Relaxed structures: amorphous SiO2/HfO2 with an oxide layer of 50% Al and 50% Th

Each slab has the added oxide between SiO2 below and HfO2 above. Learned potentials melted, quenched and relaxed it. DFT then relaxed only its middle, for up to 12 steps.

A slab (Al4Hf24O110Si24Th4), relaxed in r2SCAN:
166
Lattice="10.5 0 0 0 10.5 0 0 0 29" pbc="T T F"
O 5.556 5.339 5.33
O 2.915 6.08 5.356
O 3.831 10.454 5.369
O 4.749 7.971 5.45
O 6.627 9.704 5.473
O 1.243 9.675 5.604
Si 4.431 6.442 5.835
O 7.293 3.114 5.882
O 9.223 9.119 5.872
Si 5.069 9.499 5.909
O 1.045 4.351 5.99
O 0.517 7.113 5.988
Si 2.395 0.167 6.167
O 1.891 1.73 6.222
Si 1.555 5.878 6.246
O 9.864 2.401 6.293
Si 6.113 4.17 6.328
Si 0.204 8.68 6.38
Si 7.862 9.688 6.55
Si 0.844 2.901 6.726
O 4.822 3.277 6.8
Si 8.362 2.306 6.859
O 8.015 0.734 7.038
O 4.457 6.346 7.449
O 5.171 9.845 7.508
O 6.718 4.893 7.667
O 2.683 10.059 7.654
O 1.917 5.953 7.827
O 7.599 8.615 7.765
O 0.293 8.938 7.987
O 8.348 3.036 8.33
O 0.941 3.118 8.34
Si 4.509 2.993 8.38
Si 3.371 5.82 8.512
Si 4.021 10.445 8.489
O 3.85 1.557 8.579
Si 7.117 3.914 8.91
O 3.652 4.265 8.929
O 5.888 2.92 9.22
Si 7.703 8.765 9.395
Si 0.119 8.51 9.488
O 0.081 6.902 9.613
Si 0.671 2.898 9.94
O 3.338 6.611 9.933
O 7.345 7.279 9.895
O 3.947 9.718 9.917
O 9.199 9.109 9.959
O 6.822 9.922 10.117
O 1.327 9.246 10.219
O 7.423 4.716 10.266
O 10.399 1.552 10.358
O 10.454 4.307 10.368
Si 0.013 5.836 10.83
O 2.049 2.863 10.856
Si 7.624 6.14 10.992
Si 2.708 9.579 10.951
Si 2.852 6.698 11.475
O 9.128 6.161 11.621
O 1.337 6.157 11.72
Si 6.955 10.457 11.678
O 2.606 0.437 11.777
Al 10.084 0.636 11.849
O 2.94 8.287 11.918
O 5.844 1.092 11.985
O 8.375 0.564 12.06
Si 2.196 1.955 12.198
O 6.573 6.435 12.187
O 3.811 5.928 12.512
O 6.592 9.128 12.603
O 0.206 9.713 12.686
O 0.711 1.812 12.948
O 3.341 2.509 13.178
Si 6.545 7.657 13.249
Hf 5.262 2.145 13.515
O 6.24 3.759 14.025
Si 3.887 6.404 14.075
O 5.135 7.563 14.145
O 7.755 7.402 14.272
Th 1.324 8.999 14.345
O 3.307 9.881 14.424
O 2.518 7.102 14.522
O 5.663 0.902 14.99
O 8.253 2.37 14.975
O 4.225 5.173 15.034
Th 10.483 2.235 15.245
O 9.858 4.504 15.421
O 9.17 10.351 15.476
Hf 4.78 9.466 15.619
O 10.34 7.508 15.681
Th 7.311 4.436 15.755
Hf 8.494 8.448 15.805
O 2.061 2.724 16.076
O 6.802 9.516 16.063
Hf 7.507 0.961 16.19
O 1.216 0.161 16.304
Al 0.071 5.859 16.291
O 6.477 2.632 16.894
Al 2.628 1.25 16.966
Th 3.453 4.519 17.006
O 7.705 6.95 17.014
O 4.544 7.957 17.063
O 3.862 10.445 17.086
O 1.576 5.748 17.226
O 9.459 1.877 17.295
O 5.64 5.215 17.416
O 3.884 2.376 17.826
O 9.678 5.633 17.835
O 9.155 8.907 17.981
Hf 0.496 10.062 18.166
Hf 5.953 7.028 18.258
Al 8.961 7.104 18.489
O 1.695 1.211 18.581
O 1.987 8.957 18.596
O 6.08 9.196 18.605
O 7.409 0.832 18.692
Hf 3.977 9.242 18.831
Hf 5.917 2.32 18.858
O 2.322 4.182 19.143
Hf 9.055 2.273 19.182
O 7.51 3.423 19.198
Hf 0.743 5.463 19.203
O 7.597 7.413 19.549
Hf 7.718 9.455 19.594
O 9.774 0.329 19.743
O 4.47 0.621 19.74
Hf 2.905 2.387 19.687
O 10.295 7.206 19.724
O 4.558 7.424 19.691
O 4.694 3.566 19.823
O 10.233 3.82 19.758
O 1.054 2.146 21.389
O 6.304 2.146 21.387
O 1.055 5.646 21.391
O 6.305 5.648 21.389
O 1.058 9.141 21.394
O 6.306 9.144 21.39
O 9.027 2.145 21.581
O 3.778 2.154 21.583
O 9.028 5.649 21.585
O 3.776 5.657 21.585
O 9.029 9.146 21.584
O 3.778 9.151 21.584
Hf 4.893 0.402 21.871
Hf 10.143 0.396 21.872
Hf 4.892 3.905 21.871
Hf 10.143 3.897 21.872
Hf 4.895 7.403 21.873
Hf 10.147 7.397 21.877
Hf 7.555 2.145 22.972
Hf 2.307 2.152 22.973
Hf 7.558 5.647 22.974
Hf 2.307 5.653 22.977
Hf 7.559 9.146 22.974
Hf 2.31 9.15 22.978
O 1.012 0.402 23.347
O 6.26 0.4 23.346
O 1.011 3.902 23.347
O 6.261 3.901 23.345
O 6.266 7.398 23.347
O 3.453 0.404 23.396
O 8.703 0.396 23.396
O 3.454 3.904 23.397
O 8.702 3.894 23.395
O 1.016 7.397 23.352
O 3.459 7.404 23.404
O 8.707 7.398 23.402

A slab (Al4Hf24O110Si24Th4), relaxed in r2SCAN:
166
Lattice="10.5 0 0 0 10.5 0 0 0 29" pbc="T T F"
O 7.792 6.409 5.223
O 9.318 0.576 5.337
O 5.131 6.697 5.331
O 4.4 3.028 5.413
O 6.5 4.325 5.376
O 0.735 9.336 5.361
O 9.634 3.344 5.507
O 1.735 3.892 5.598
O 2.828 7.731 5.62
O 7.236 1.981 5.662
O 10.344 5.91 5.714
Si 6.416 5.857 5.798
Si 8.843 1.992 5.997
Si 5.953 2.95 5.978
O 9.013 8.357 5.976
Si 0.259 4.372 6.117
Si 9.833 9.723 6.073
Si 9.035 6.769 6.178
Si 2.049 9.017 6.218
Si 3.193 3.701 6.326
O 2.794 10.474 6.325
Si 3.943 6.858 6.434
O 3.531 5.275 6.807
O 3.059 2.506 7.449
O 6.294 5.914 7.427
O 9.304 1.963 7.566
O 5.747 2.725 7.567
Si 2.815 0.906 7.678
O 0.318 4.396 7.745
O 4.352 7.884 7.67
O 1.593 8.544 7.701
O 9.842 10.011 7.673
O 8.743 6.346 7.751
Si 10.226 0.905 8.4
O 1.346 0.961 8.369
Si 7.461 5.685 8.529
O 3.918 0.04 8.563
O 7.516 4.09 8.846
Si 4.264 8.969 8.902
Si 6.102 3.278 9.027
Si 0.977 4.798 9.201
O 1.391 6.389 9.165
Si 1.481 7.987 9.217
O 4.971 4.343 9.497
O 2.353 4.008 9.579
O 5.658 8.799 9.668
O 7.121 6.542 9.844
O 9.731 1.008 9.894
O 2.916 8.634 9.919
O 6.092 2.037 10.06
O 0.319 8.589 10.129
O 10.445 4.46 10.398
O 8.202 8.867 10.438
Si 3.68 4.241 10.491
Si 6.838 8.01 10.466
O 1.576 0.853 11.132
Si 9.615 8.751 11.25
O 4.318 0.305 11.25
Si 10.494 0.988 11.328
Si 5.114 1.681 11.324
O 3.506 5.593 11.328
Al 2.744 10.143 11.428
O 4.093 2.977 11.477
O 10.008 2.339 12.046
Si 10.304 3.937 11.961
O 6.375 7.774 11.985
O 9.937 10.134 12.038
O 9.584 7.553 12.297
O 6.063 1.633 12.65
O 9.058 4.721 12.631
O 1.191 4.142 12.794
Al 3.175 6.054 12.937
O 2.312 9.304 12.857
Si 5.737 7.95 13.46
O 4.292 7.229 13.565
O 1.698 6.588 13.84
O 5.468 9.453 13.907
Al 6.387 0.402 13.967
O 8.002 10.307 13.993
O 3.737 4.783 14.112
Th 8.953 6.372 14.088
Th 6.037 3.499 14.315
Hf 1.568 8.551 14.429
O 6.628 7.004 14.477
Hf 1.713 4.364 14.734
O 10.037 8.702 14.88
O 10.171 0.92 15.038
Si 9.171 10.162 15.053
O 6.018 1.629 15.168
O 7.868 4.385 15.209
O 10.414 4.889 15.336
O 1.921 2.658 15.707
O 2.856 7.988 15.819
Th 4.383 6.353 15.977
Al 0.998 1.21 16.098
O 1.666 10.077 16.21
O 5.397 4.315 16.291
O 2.6 5.065 16.582
O 8.89 6.586 16.614
O 8.555 9.94 16.562
Hf 9.02 4.635 16.886
Hf 9.204 8.388 17.618
O 0.665 1.921 17.711
O 7.385 2.298 17.691
Hf 2.328 8.8 17.697
Hf 2.041 3.572 17.937
O 3.958 7.61 17.916
O 0.686 7.653 17.855
O 3.911 2.663 18.02
Hf 5.893 3.52 18.122
O 0.155 4.67 18.202
O 7.405 8.172 18.34
O 7.682 4.831 18.394
O 5.359 5.361 18.802
O 5.362 -0.001 18.852
O 9.716 9.955 18.966
O 2.359 10.387 18.962
Th 7.484 0.627 19.08
O 2.416 5.077 19.325
Hf 3.947 1.179 19.443
Hf 0.648 6.257 19.406
Hf 7.242 6.532 19.419
Hf 0.437 0.978 19.489
Hf 3.923 6.481 19.562
O 9.268 7.062 19.77
O 2.086 2.33 19.925
O 5.702 2.404 19.922
O 2.172 7.605 19.941
O 9.264 1.991 19.95
O 5.623 7.527 20.092
O 0.449 1.056 21.601
O 3.946 1.057 21.6
O 7.447 1.058 21.602
O 0.449 6.307 21.592
O 3.95 6.308 21.592
O 7.451 6.308 21.594
O 0.45 3.583 21.79
O 3.946 3.583 21.788
O 7.448 3.584 21.79
O 0.449 8.835 21.79
O 3.954 8.836 21.789
O 7.452 8.837 21.787
Hf 2.197 2.466 22.082
Hf 5.697 2.468 22.08
Hf 9.197 2.468 22.081
Hf 2.201 7.72 22.073
Hf 5.702 7.72 22.073
Hf 9.2 7.719 22.076
Hf 0.45 5.055 23.178
Hf 3.948 5.056 23.176
Hf 7.449 5.056 23.178
Hf 0.45 10.303 23.184
Hf 3.952 10.303 23.183
Hf 7.451 10.304 23.184
O 2.198 6.348 23.545
O 9.202 6.349 23.55
O 5.699 6.351 23.547
O 2.197 1.096 23.558
O 5.694 1.1 23.556
O 9.201 1.098 23.556
O 2.2 3.906 23.607
O 5.697 3.91 23.602
O 9.198 3.908 23.605
O 2.202 9.154 23.603
O 5.704 9.156 23.605
O 9.197 9.155 23.608

A slab (Al4Hf24O110Si24Th4), relaxed in r2SCAN:
166
Lattice="10.5 0 0 0 10.5 0 0 0 29" pbc="T T F"
O 3.676 7.601 5.266
O 3.082 10.198 5.4
O 5.307 5.463 5.481
O 2.122 2.226 5.563
O 2.661 4.949 5.557
O 0.123 4.007 5.758
O 5.762 9.239 5.773
Si 3.829 6.07 5.863
Si 4.127 9.036 5.945
O 0.396 0.261 5.991
O 7.866 4.524 6.015
O 7.292 7.121 6.006
Si 1.979 0.696 6.139
O 8.884 2.026 6.116
Si 1.704 3.715 6.12
O 8.358 9.813 6.07
Si 9.169 3.607 6.44
Si 6.698 5.622 6.362
Si 7.172 8.71 6.439
Si 9.377 0.523 6.568
O 3.804 6.419 7.446
O 4.008 9.13 7.562
O 2.336 0.606 7.734
O 1.901 3.538 7.722
O 6.119 5.39 7.914
O 9.402 3.874 8.025
O 7.287 8.563 8.073
O 9.405 0.626 8.195
O 8.967 6.445 8.309
Si 4.685 5.792 8.637
Si 3.455 10.267 8.557
Si 9.754 5.168 8.93
O 0.86 5.498 8.982
Si 8.414 7.812 8.983
O 4.608 0.813 9.08
Si 2.031 4.341 9.109
O 9.592 8.882 9.217
O 3.61 4.747 9.317
Si 9.012 10.35 9.581
O 5.065 6.901 9.743
O 3.026 9.486 9.873
O 7.418 10.121 10.014
O 1.562 3.372 10.31
O 9.042 4.915 10.381
O 8.053 7.327 10.497
Si 4.903 1.505 10.557
O 6.021 2.684 10.664
O 9.542 0.411 11.022
O 1.602 0.805 11.067
O 0.995 8.744 11.159
Si 2.179 9.789 11.209
O 3.678 2.228 11.321
O 6.367 5.249 11.27
Si 5.514 6.692 11.275
Si 2.075 2.301 11.427
Si 8.753 6.168 11.426
Si 6.582 9.735 11.363
O 5.351 0.238 11.469
O 6.119 8.2 11.754
Si 6.521 3.7 11.856
O 10.287 6.346 11.878
O 8.063 3.3 12.129
O 4.337 6.433 12.285
Al 0.418 7.819 12.434
O 3.009 9.618 12.574
O 7.591 10.079 12.621
Si 9.209 10.459 12.556
O 1.399 2.789 12.81
O 8.046 6.268 12.906
O 9.722 8.995 13.131
Th 9.855 3.515 13.27
O 5.896 3.552 13.371
O 9.704 1.074 13.608
O 1.474 7.453 13.771
Al 4.202 5.995 13.931
O 3.201 4.622 14.011
Al 2.785 8.638 13.951
Th 7.66 8.021 14.316
O 0.373 5.101 14.514
O 4.145 7.721 14.581
O 5.403 5.63 15.249
Hf 6.204 3.756 15.313
O 8.261 4.36 15.294
O 1.977 9.491 15.263
O 7.851 10.087 15.35
O 5.171 0.13 15.463
Th 2.239 3.771 15.625
Hf 0.714 6.728 15.575
O 2.072 1.506 15.652
O 9.456 7.8 15.683
O 10.242 2.783 15.822
Th 0.114 0.255 15.862
Si 6.644 0.398 16.096
O 6.973 1.986 16.215
O 4.46 3.059 16.177
O 2.574 6.319 16.22
O 6.62 7.724 16.337
Hf 3.382 0.18 16.415
Si 9.47 4.12 16.381
Hf 4.511 7.174 16.591
O 0.059 5.243 16.954
O 3.733 8.844 17.341
O 9.4 9.872 17.636
O 6.618 10.18 17.608
O 1.608 10.38 17.656
O 8.767 4.011 17.832
Hf 7.926 8.348 17.801
O 6.198 4.2 17.894
O 2.663 3.886 17.985
O 4.142 1.009 18.164
Hf 4.489 3.005 18.191
O 4.324 6.197 18.357
O 9.285 7.109 18.602
Al 7.532 3.045 18.695
O 1.912 7.236 19.016
O 6.668 7.339 19.002
O 8.795 1.876 19.103
Hf 2.398 9.131 19.056
O 6.117 2.099 19.267
Hf 9.538 5.342 19.268
Hf 5.794 0.153 19.4
Hf 2.559 5.412 19.353
Hf 9.466 0.149 19.488
Hf 5.955 5.626 19.45
O 0.755 4.593 19.898
O 7.715 9.685 19.854
O 4.293 4.305 19.973
O 7.721 4.469 19.952
O 4.228 9.491 19.962
O 0.688 9.653 20.008
O 2.479 0.347 21.598
O 5.979 0.35 21.593
O 9.47 0.349 21.595
O 2.481 5.599 21.603
O 5.983 5.601 21.605
O 9.472 5.6 21.606
O 2.483 3.07 21.791
O 5.98 3.073 21.797
O 9.479 3.073 21.794
O 2.482 8.32 21.794
O 5.985 8.319 21.797
O 9.481 8.319 21.794
Hf 0.732 4.186 22.083
Hf 4.232 4.186 22.085
Hf 7.73 4.19 22.088
Hf 0.731 9.434 22.08
Hf 4.234 9.434 22.078
Hf 7.731 9.435 22.078
Hf 2.481 1.597 23.181
Hf 5.98 1.595 23.181
Hf 9.478 1.599 23.18
Hf 2.482 6.849 23.186
Hf 5.983 6.848 23.191
Hf 9.481 6.85 23.19
O 0.724 0.302 23.551
O 4.233 0.3 23.551
O 7.726 0.302 23.552
O 0.732 2.743 23.604
O 4.229 2.742 23.61
O 7.729 2.744 23.611
O 0.733 5.552 23.558
O 4.232 5.552 23.56
O 7.729 5.553 23.568
O 0.732 7.995 23.609
O 4.232 7.994 23.608
O 7.734 7.997 23.613

A slab (Al4Hf24O110Si24Th4), relaxed in r2SCAN:
166
Lattice="10.5 0 0 0 10.5 0 0 0 29" pbc="T T F"
O 2.317 4.683 5.154
O 4.77 3.497 5.348
O 10.159 4.002 5.317
O 4.715 6.122 5.425
O 7.372 3.883 5.707
Si 3.841 4.795 5.747
O 1.594 2.268 5.928
Si 1.159 3.825 5.943
O 6.919 7.622 5.959
O 6.469 1.469 6.18
Si 6.066 3.047 6.231
O 2.811 0.039 6.301
Si 8.874 3.632 6.268
O 8.157 9.908 6.301
Si 5.41 7.195 6.435
O 4.389 8.449 6.503
O 8.982 2.022 6.562
O 9.612 7.793 6.715
Si 8.081 8.376 6.842
Si 7.846 0.887 6.857
Si 2.26 1.358 7.077
Si 3.17 9.232 7.194
O 3.602 4.779 7.346
O 1.856 8.238 7.36
O 1.033 4.197 7.53
O 8.996 4.578 7.591
O 5.712 3.369 7.803
Si 0.318 7.854 7.836
O 3.384 2.216 7.889
O 5.585 6.609 7.95
O 1.217 0.791 8.18
Si 4.162 3.597 8.288
O 7.768 0.681 8.443
Si 10.361 4.846 8.444
O 7.567 8.204 8.402
O 0.245 6.421 8.61
O 3.718 9.927 8.57
O 10.392 9.069 8.812
Si 6.576 7.134 9.077
Si 0.357 0.07 9.358
O 7.461 5.88 9.602
O 9.739 1.171 9.818
Si 8.162 1.514 9.78
O 3.936 3.87 9.83
O 7.79 3.116 9.863
O 9.908 4.487 9.946
O 5.561 8.048 9.934
Si 4.224 9.001 9.95
Si 8.291 4.626 10.271
O 2.996 8.014 10.299
O 1.079 10.317 10.797
O 7.367 0.895 11.044
O 4.664 9.859 11.289
Si 4.357 3.684 11.385
O 5.117 2.239 11.585
Al 2.039 7.611 11.63
O 5.399 4.869 11.692
O 8.178 5.058 11.823
O 1.35 6.09 11.938
O 9.748 8.863 12.148
Si 6.486 1.63 12.198
O 3.004 3.717 12.278
Si 0.55 9.815 12.274
O 6.753 8.355 12.522
Si 5.543 9.415 12.598
Al 6.688 4.51 12.781
O 1.743 8.844 12.786
O 7.34 2.795 12.932
O 6.175 0.348 13.229
Hf 1.581 4.663 13.244
Th 8.584 7.251 13.161
O 0.276 0.557 13.297
O 0.304 3.189 13.726
O 4.518 8.856 13.735
O 5.446 3.748 14.088
O 7.415 5.449 14.146
Si 10.42 1.742 14.333
O 0.719 6.091 14.635
O 3.116 5.031 14.698
O 8.882 1.651 14.889
O 8.51 8.505 14.94
Si 4.306 3.974 15.162
Si 4.047 9.043 15.264
Th 7.525 3.599 15.453
O 3.184 10.356 15.494
Th 7.556 10.262 15.621
O 3.526 2.674 15.651
O 0.764 1.498 15.751
O 3.287 7.75 15.859
Al 2.536 1.333 16.008
Hf 2.045 6.246 15.977
O 6.352 1.648 16.237
O 5.413 9.104 16.206
O 5.188 4.634 16.391
O 9.143 4.693 16.41
O 1.658 4.638 17.208
O 9.033 0.134 17.399
O 2.245 1.426 17.762
Hf 0.078 1.222 17.897
Hf 10.244 5.252 17.864
O 1.221 7.055 17.859
O 7.144 3.397 18.047
O 9.276 7.108 17.985
O 6.76 10.204 18.008
O 6.337 6.867 18.104
O 0.889 9.836 18.097
Hf 5.75 1.602 18.15
Hf 5.553 4.917 18.349
Hf 5.382 8.726 18.253
O 10.281 3.215 18.449
Al 0.025 8.331 18.586
O 4.36 0.197 18.687
O 4.569 3.098 18.73
O 3.765 5.533 18.938
Th 2.376 3.408 19.084
O 3.629 8.397 19.124
Hf 2.477 10.262 19.354
Hf 7.901 6.891 19.504
Hf 8.397 3.217 19.633
O 9.044 5.142 19.561
Hf 2.426 6.836 19.564
Hf 8.078 10.309 19.554
O 9.315 1.363 19.667
O 9.165 8.674 19.755
O 6.765 1.575 19.946
O 1.438 1.424 20.013
O 1.249 5.198 19.986
O 1.257 8.503 20.049
O 6.568 8.614 19.992
O 6.599 5.123 20.062
O 2.538 6.83 21.649
O 2.544 10.322 21.646
O 2.542 3.323 21.651
O 7.793 3.32 21.654
O 7.79 6.819 21.653
O 7.796 10.315 21.654
O 0.017 3.323 21.843
O 5.269 3.322 21.848
O 0.014 6.824 21.842
O 5.265 6.822 21.845
O 0.019 10.322 21.841
O 5.27 10.321 21.847
Hf 1.135 1.573 22.132
Hf 6.385 1.571 22.14
Hf 1.131 5.075 22.133
Hf 6.382 5.073 22.139
Hf 1.134 8.573 22.131
Hf 6.383 8.571 22.138
Hf 3.798 3.321 23.235
Hf 9.049 3.32 23.235
Hf 3.794 6.823 23.233
Hf 9.047 6.821 23.235
Hf 3.797 10.32 23.232
Hf 9.052 10.319 23.234
O 2.506 1.574 23.604
O 7.758 1.573 23.61
O 2.502 5.077 23.604
O 7.756 5.073 23.608
O 2.505 8.578 23.604
O 7.756 8.57 23.611
O 4.946 1.571 23.661
O 10.199 1.57 23.655
O 4.943 5.072 23.661
O 10.196 5.072 23.658
O 4.945 8.569 23.66
O 10.198 8.572 23.658

A slab (Al4Hf24O110Si24Th4), relaxed in r2SCAN:
166
Lattice="10.5 0 0 0 10.5 0 0 0 29" pbc="T T F"
O 1.498 8.148 5.199
O 4.139 8.991 5.329
O 9.318 9.075 5.301
O 3.448 6.298 5.619
O 6.758 9.815 5.569
Si 2.994 7.885 5.802
Si 0.307 8.926 5.99
O 0.81 10.486 6.093
Si 8.231 9.89 6.227
Si 5.265 9.789 6.255
O 5.073 0.924 6.429
O 8.931 0.849 6.619
O 4.364 3.748 6.66
O 0.397 2.699 6.871
Si 3.603 5.219 6.88
Si 0.012 1.104 6.982
Si 4.455 2.186 7.266
O 2.082 4.79 7.31
O 2.825 8.132 7.41
O 10.45 8.149 7.409
O 2.952 1.601 7.465
O 5.263 8.869 7.632
O 8.076 9.159 7.66
Si 1.056 3.74 7.98
O 4.382 6.175 7.988
O 8.307 6.559 8.08
Si 9.045 8.014 8.238
Si 4.171 7.804 8.268
O 0.596 0.721 8.48
O 5.297 2.321 8.665
Si 2.056 1.378 8.798
O 6.665 4.502 8.78
O 10.365 4.466 8.787
O 1.795 2.939 9.189
Si 7.577 5.737 9.295
Si 6.022 3.3 9.708
O 4.032 8.455 9.714
O 9.35 8.385 9.752
O 2.731 0.71 10.096
O 6.681 6.794 10.164
Si 9.847 4.08 10.285
O 9.409 2.543 10.422
O 8.547 5.059 10.411
O 6.913 2.341 10.666
O 4.981 3.969 10.757
O 10.41 6.694 11.321
Si 9.644 8.104 11.292
Si 4.054 8.497 11.289
Si 8.286 1.846 11.393
O 8.603 0.286 11.501
O 0.333 4.283 11.569
O 3.221 7.176 11.633
Si 2.796 0.857 11.721
Si 6.794 7.246 11.719
O 5.595 8.409 11.893
O 8.192 7.973 12.053
O 0.12 9.058 12.092
O 3.614 9.895 12.058
O 3.768 2.102 12.167
Si 4.549 3.531 12.257
O 1.44 0.96 12.532
Si 0.222 5.628 12.461
O 3.756 4.834 12.83
O 6.478 6.139 12.798
O 8.427 2.236 13.004
Si 3.113 6.307 12.99
O 1.566 5.984 13.248
Th 9.968 0.176 13.338
O 5.736 3.427 13.373
O 9.603 5.579 13.614
Al 6.192 5.017 14.07
O 3.754 7.318 14.089
Th 5.289 9.556 14.197
O 7.333 10.323 14.419
O 4.874 1.056 14.834
O 7.665 4.471 14.898
Th 7.275 2.02 15.099
Si 8.968 5.42 15.092
O 0.062 8.802 15.18
O 5.35 5.701 15.387
O 9.56 1.141 15.565
O 2.465 3.879 15.594
O 2.035 1.123 15.795
O 1.796 6.454 15.757
Hf 3.567 2.312 15.934
O 8.811 6.812 15.862
Si 1.224 7.98 15.916
O 9.96 4.442 15.994
Hf 4.077 6.895 16.127
O 5.353 8.541 16.1
O 2.589 8.804 16.118
Al 1.185 4.858 16.164
O 5.521 3.057 16.267
Al 0.505 1.225 16.535
Th 8.96 8.738 17.111
O 0.687 7.824 17.518
O 7.77 2.521 17.582
O 7.272 10.358 17.736
O 0.49 2.519 17.807
O 4.264 5.444 17.756
O 7.138 7.734 17.834
O 0.532 10.427 17.8
O 3.95 0.012 17.986
O 3.509 2.863 17.977
Hf 5.75 3.954 18.015
O 0.928 4.96 17.97
O 7.514 5.02 18.027
O 3.933 7.909 18.053
Hf 9.234 3.795 18.174
Hf 2.292 9.178 18.241
Hf 5.663 9.092 18.261
Al 2.052 3.671 18.737
O 9.278 7.515 19.184
Hf 7.507 1.151 19.321
O 5.729 2.373 19.316
Hf 0.504 6.477 19.406
Hf 7.445 6.504 19.431
Hf 0.347 1.135 19.519
Hf 3.915 1.348 19.489
Hf 4.016 6.459 19.516
O 9.203 2.415 19.653
O 2.132 7.634 19.658
O 9.37 5.061 19.836
O 5.71 7.667 19.803
O 2.056 2.334 19.886
O 2.375 5.022 19.916
O 5.688 5.101 19.899
O 2.185 10.349 19.904
O 5.753 10.401 19.9
O 9.18 10.396 19.87
O 0.484 0.992 21.567
O 3.969 0.984 21.561
O 7.489 0.986 21.567
O 0.486 6.241 21.562
O 3.985 6.237 21.565
O 7.467 6.24 21.567
O 3.978 3.708 21.748
O 0.479 3.718 21.764
O 7.474 3.714 21.754
O 0.484 8.964 21.754
O 3.982 8.96 21.756
O 7.486 8.964 21.764
Hf 2.232 4.831 22.045
Hf 5.724 4.833 22.049
Hf 9.226 4.829 22.047
Hf 2.233 10.082 22.047
Hf 5.732 10.075 22.046
Hf 9.236 10.083 22.053
Hf 3.976 2.244 23.143
Hf 7.477 2.247 23.145
Hf 0.484 7.497 23.145
Hf 3.981 7.494 23.149
Hf 0.48 2.245 23.151
Hf 7.48 7.493 23.151
O 2.228 0.953 23.523
O 5.727 0.953 23.509
O 9.234 0.955 23.524
O 2.233 6.204 23.517
O 5.726 6.201 23.527
O 9.229 6.204 23.513
O 2.233 3.396 23.573
O 5.724 3.394 23.573
O 9.222 3.394 23.573
O 2.231 8.646 23.575
O 5.731 8.643 23.576
O 9.236 8.644 23.576
